Relaxed structures from a DFT study of CO2 adsorbed on bare NiSi(010), in the setting Pnma, whose b is the shortest axis

They can include metastable forms and reference structures, such as a clean host or a free molecule. Learned potentials proposed many of the starting structures, and made any amorphous part.

A slab (CNi40O2Si40), relaxed in r2SCAN+rVV10 with the first 32 atoms held:
83
Lattice="10.1792 0 0 0 11.0949 0 0 0 24" pbc="T T F"
Si 4.181 0.468 5
Si 9.271 0.468 5
Si 1.636 2.305 5
Si 6.726 2.305 5
Ni 5.048 3.819 5
Ni 10.138 3.819 5
Ni 2.503 4.502 5
Ni 7.593 4.502 5
Si 4.181 6.016 5
Si 9.271 6.016 5
Si 1.636 7.853 5
Si 6.726 7.853 5
Ni 5.048 9.367 5
Ni 10.138 9.367 5
Ni 2.503 10.049 5
Ni 7.593 10.049 5
Ni 2.586 1.046 6.674
Ni 7.676 1.046 6.674
Ni 0.041 1.728 6.674
Ni 5.131 1.728 6.674
Si 3.453 3.242 6.674
Si 8.543 3.242 6.674
Si 0.908 5.079 6.674
Si 5.998 5.079 6.674
Ni 2.586 6.593 6.674
Ni 7.676 6.593 6.674
Ni 0.041 7.276 6.674
Ni 5.131 7.276 6.674
Si 3.453 8.79 6.674
Si 8.543 8.79 6.674
Si 0.908 10.627 6.674
Si 5.998 10.627 6.674
Si 9.275 5.886 8.226
Si 1.647 7.971 8.24
Si 6.715 7.964 8.232
Ni 10.128 3.754 8.326
Si 4.172 5.901 8.251
Si 4.173 0.537 8.401
Si 9.242 0.508 8.355
Si 1.648 2.246 8.383
Si 6.737 2.232 8.42
Ni 5.044 3.749 8.35
Ni 2.472 4.427 8.388
Ni 7.574 4.43 8.358
Ni 5.025 9.436 8.355
Ni 10.112 9.43 8.361
Ni 2.49 10.12 8.369
Ni 7.571 10.111 8.368
Ni 7.676 6.6 9.721
Ni 0.043 7.254 9.711
Ni 2.564 6.596 9.766
Ni 5.132 7.259 9.759
Si 5.975 5.136 9.936
Si 3.435 8.724 9.949
Si 8.518 8.715 9.934
Ni 0.03 1.688 10.018
Si 0.831 5.114 9.991
Si 3.482 3.257 10.121
Si 8.659 3.341 10.15
Si 0.901 10.592 10.133
Si 6.057 10.598 10.13
Ni 2.545 1.075 10.191
Ni 7.691 1.112 10.237
Ni 5.122 1.692 10.18
Ni 2.466 4.723 11.478
Ni 7.561 4.836 11.518
Ni 10.086 9.047 11.509
Ni 5.047 9.082 11.505
Si 4.159 0.117 11.607
Si 6.727 2.69 11.596
Ni 4.987 4.064 11.583
Si 4.214 6.247 11.594
Si 9.302 6.389 11.618
Si 1.717 7.631 11.617
Si 6.829 7.603 11.615
Ni 2.437 9.819 11.569
Ni 7.573 9.812 11.585
Si 9.293 0.186 11.712
Si 1.556 2.594 11.652
Ni 10.051 4.187 11.768
C 0.251 2.222 13.031
O 9.784 1.038 13.099
O 9.994 3.201 13.649

A slab (CNi40O2Si40), relaxed in r2SCAN+rVV10 with the first 32 atoms held:
83
Lattice="10.1792 0 0 0 11.0949 0 0 0 24" pbc="T T F"
Si 4.181 0.468 5
Si 9.271 0.468 5
Si 1.636 2.305 5
Si 6.726 2.305 5
Ni 5.048 3.819 5
Ni 10.138 3.819 5
Ni 2.503 4.502 5
Ni 7.593 4.502 5
Si 4.181 6.016 5
Si 9.271 6.016 5
Si 1.636 7.853 5
Si 6.726 7.853 5
Ni 5.048 9.367 5
Ni 10.138 9.367 5
Ni 2.503 10.049 5
Ni 7.593 10.049 5
Ni 2.586 1.046 6.674
Ni 7.676 1.046 6.674
Ni 0.041 1.728 6.674
Ni 5.131 1.728 6.674
Si 3.453 3.242 6.674
Si 8.543 3.242 6.674
Si 0.908 5.079 6.674
Si 5.998 5.079 6.674
Ni 2.586 6.593 6.674
Ni 7.676 6.593 6.674
Ni 0.041 7.276 6.674
Ni 5.131 7.276 6.674
Si 3.453 8.79 6.674
Si 8.543 8.79 6.674
Si 0.908 10.627 6.674
Si 5.998 10.627 6.674
Si 4.173 5.884 8.22
Si 9.279 5.874 8.218
Si 1.642 7.993 8.231
Si 6.72 7.993 8.209
Ni 5.015 9.447 8.343
Ni 7.579 10.122 8.346
Si 9.272 0.537 8.39
Si 4.176 0.562 8.434
Si 1.631 2.222 8.413
Si 6.697 2.24 8.381
Ni 5.025 3.743 8.371
Ni 10.126 3.741 8.373
Ni 2.48 4.419 8.362
Ni 7.563 4.421 8.353
Ni 10.116 9.46 8.39
Ni 2.487 10.136 8.372
Ni 2.592 6.614 9.719
Ni 7.676 6.602 9.662
Ni 0.047 7.265 9.702
Ni 5.126 7.261 9.689
Si 5.976 5.143 9.928
Si 0.897 5.154 9.938
Si 3.427 8.732 9.934
Si 8.51 8.697 9.911
Ni 7.651 1.064 10.083
Si 8.523 3.278 10.134
Si 6.038 10.558 10.127
Ni 2.561 1.083 10.22
Ni 10.176 1.696 10.173
Si 3.526 3.284 10.157
Si 0.894 10.617 10.197
Ni 5.132 1.66 10.273
Ni 2.511 4.842 11.506
Ni 7.552 4.875 11.51
Ni 5.029 8.994 11.508
Ni 10.054 9.075 11.505
Si 4.164 0.052 11.639
Si 1.592 2.711 11.577
Ni 5.057 4.065 11.607
Ni 10.054 4.101 11.558
Si 4.319 6.287 11.608
Si 9.358 6.316 11.602
Si 6.773 7.418 11.62
Si 1.668 7.568 11.59
Ni 7.488 9.648 11.575
Ni 2.427 9.763 11.592
Si 9.075 0.164 11.699
Si 6.804 2.578 11.753
O 8.759 0.949 13.161
C 7.693 1.818 13.338
O 7.357 2.13 14.443

A slab (CNi40O2Si40), relaxed in rev-vdW-DF2 with the first 32 atoms held:
83
Lattice="10.2708 0 0 0 11.1947 0 0 0 24.216" pbc="T T F"
Si 4.219 0.472 5.045
Si 9.354 0.472 5.045
Si 1.651 2.326 5.045
Si 6.787 2.326 5.045
Ni 5.093 3.853 5.045
Ni 10.229 3.853 5.045
Ni 2.526 4.543 5.045
Ni 7.661 4.543 5.045
Si 4.219 6.07 5.045
Si 9.354 6.07 5.045
Si 1.651 7.924 5.045
Si 6.787 7.924 5.045
Ni 5.093 9.451 5.045
Ni 10.229 9.451 5.045
Ni 2.526 10.139 5.045
Ni 7.661 10.139 5.045
Ni 2.609 1.055 6.734
Ni 7.745 1.055 6.734
Ni 0.041 1.744 6.734
Ni 5.177 1.744 6.734
Si 3.484 3.271 6.734
Si 8.62 3.271 6.734
Si 0.916 5.125 6.734
Si 6.052 5.125 6.734
Ni 2.609 6.652 6.734
Ni 7.745 6.652 6.734
Ni 0.041 7.341 6.734
Ni 5.177 7.341 6.734
Si 3.484 8.869 6.734
Si 8.62 8.869 6.734
Si 0.916 10.723 6.734
Si 6.052 10.723 6.734
Si 1.629 7.993 8.342
Si 4.212 0.506 8.438
Si 1.615 2.296 8.429
Ni 5.082 3.816 8.428
Ni 10.21 3.817 8.425
Ni 2.506 4.498 8.429
Ni 7.643 4.505 8.415
Si 4.214 6.001 8.357
Si 9.319 6.019 8.355
Si 6.78 7.979 8.373
Ni 5.082 9.497 8.447
Ni 10.201 9.494 8.406
Ni 2.514 10.174 8.404
Ni 7.649 10.182 8.415
Si 9.344 0.527 8.466
Si 6.764 2.286 8.45
Ni 2.601 6.668 9.914
Ni 0.021 7.338 9.928
Si 0.892 5.178 10.03
Ni 7.748 6.685 10.005
Ni 5.177 7.325 9.963
Si 3.462 8.808 10.03
Ni 2.591 1.067 10.11
Si 6.074 5.158 10.065
Si 8.609 8.86 10.059
Si 0.94 10.697 10.143
Ni 7.74 1.085 10.188
Ni 5.152 1.718 10.2
Si 3.489 3.272 10.166
Si 8.667 3.279 10.156
Si 6.061 10.742 10.18
Ni 0.056 1.696 10.265
Ni 5.051 3.987 11.644
Ni 2.473 4.721 11.575
Ni 7.679 4.673 11.626
Ni 10.203 9.303 11.618
Ni 5.015 9.354 11.585
Ni 2.434 9.905 11.637
Si 6.781 2.561 11.715
Ni 10.233 3.968 11.652
Si 4.249 6.139 11.703
Si 9.458 6.143 11.743
Si 1.632 7.724 11.743
Si 6.777 7.888 11.718
Ni 7.605 10.029 11.672
Si 9.347 0.245 11.763
Si 4.077 0.286 11.762
Si 1.711 2.506 11.806
O 2.35 1.902 13.263
C 3.551 1.218 13.413
O 4.114 1.18 14.474

A slab (CNi40O2Si40), relaxed in vdW-DF2 with the first 32 atoms held:
83
Lattice="10.5823 0 0 0 11.5342 0 0 0 24.9504" pbc="T T F"
Si 4.347 0.486 5.198
Si 9.638 0.486 5.198
Si 1.701 2.396 5.198
Si 6.992 2.396 5.198
Ni 5.248 3.97 5.198
Ni 10.54 3.97 5.198
Ni 2.602 4.68 5.198
Ni 7.894 4.68 5.198
Si 4.347 6.254 5.198
Si 9.638 6.254 5.198
Si 1.701 8.164 5.198
Si 6.992 8.164 5.198
Ni 5.248 9.738 5.198
Ni 10.54 9.738 5.198
Ni 2.602 10.447 5.198
Ni 7.894 10.447 5.198
Ni 2.688 1.087 6.938
Ni 7.98 1.087 6.938
Ni 0.043 1.796 6.938
Ni 5.334 1.796 6.938
Si 3.59 3.37 6.938
Si 8.881 3.37 6.938
Si 0.944 5.28 6.938
Si 6.236 5.28 6.938
Ni 2.688 6.854 6.938
Ni 7.98 6.854 6.938
Ni 0.043 7.564 6.938
Ni 5.334 7.564 6.938
Si 3.59 9.138 6.938
Si 8.881 9.138 6.938
Si 0.944 11.048 6.938
Si 6.236 11.048 6.938
Si 1.655 2.411 8.641
Si 4.32 6.211 8.632
Si 9.585 6.225 8.624
Si 1.662 8.208 8.617
Si 6.965 8.203 8.639
Ni 2.607 10.431 8.646
Ni 7.904 10.44 8.648
Si 4.328 0.477 8.652
Si 9.624 0.497 8.681
Si 6.955 2.404 8.658
Ni 5.257 3.987 8.668
Ni 10.538 3.984 8.669
Ni 2.604 4.632 8.692
Ni 7.896 4.638 8.659
Ni 5.258 9.788 8.701
Ni 10.531 9.781 8.653
Ni 2.658 1.12 10.343
Si 0.915 5.363 10.346
Ni 2.649 6.896 10.299
Ni 5.313 7.523 10.346
Ni 10.569 7.534 10.303
Si 3.586 9.05 10.336
Ni 7.971 1.145 10.392
Ni 5.307 1.739 10.438
Si 3.615 3.297 10.42
Si 8.931 3.324 10.412
Si 6.276 5.338 10.374
Ni 7.951 6.925 10.37
Si 8.883 9.112 10.371
Si 0.959 11.084 10.391
Si 6.276 11.117 10.424
Ni 0.04 1.724 10.518
Ni 2.564 4.732 11.805
Ni 5.238 4.03 11.895
Ni 10.547 4.03 11.918
Ni 7.907 4.689 11.9
Ni 10.514 9.724 11.896
Ni 5.176 9.769 11.852
Ni 2.523 10.291 11.869
Ni 7.863 10.407 11.937
Si 6.987 2.562 12.046
Si 4.331 6.16 12.021
Si 4.183 0.349 12.063
Si 9.612 0.33 12.124
Si 1.742 2.554 12.109
Si 9.665 6.176 12.072
Si 1.628 8.156 12.07
Si 6.939 8.288 12.051
O 2.37 1.925 13.571
C 3.612 1.255 13.73
O 4.149 1.214 14.807
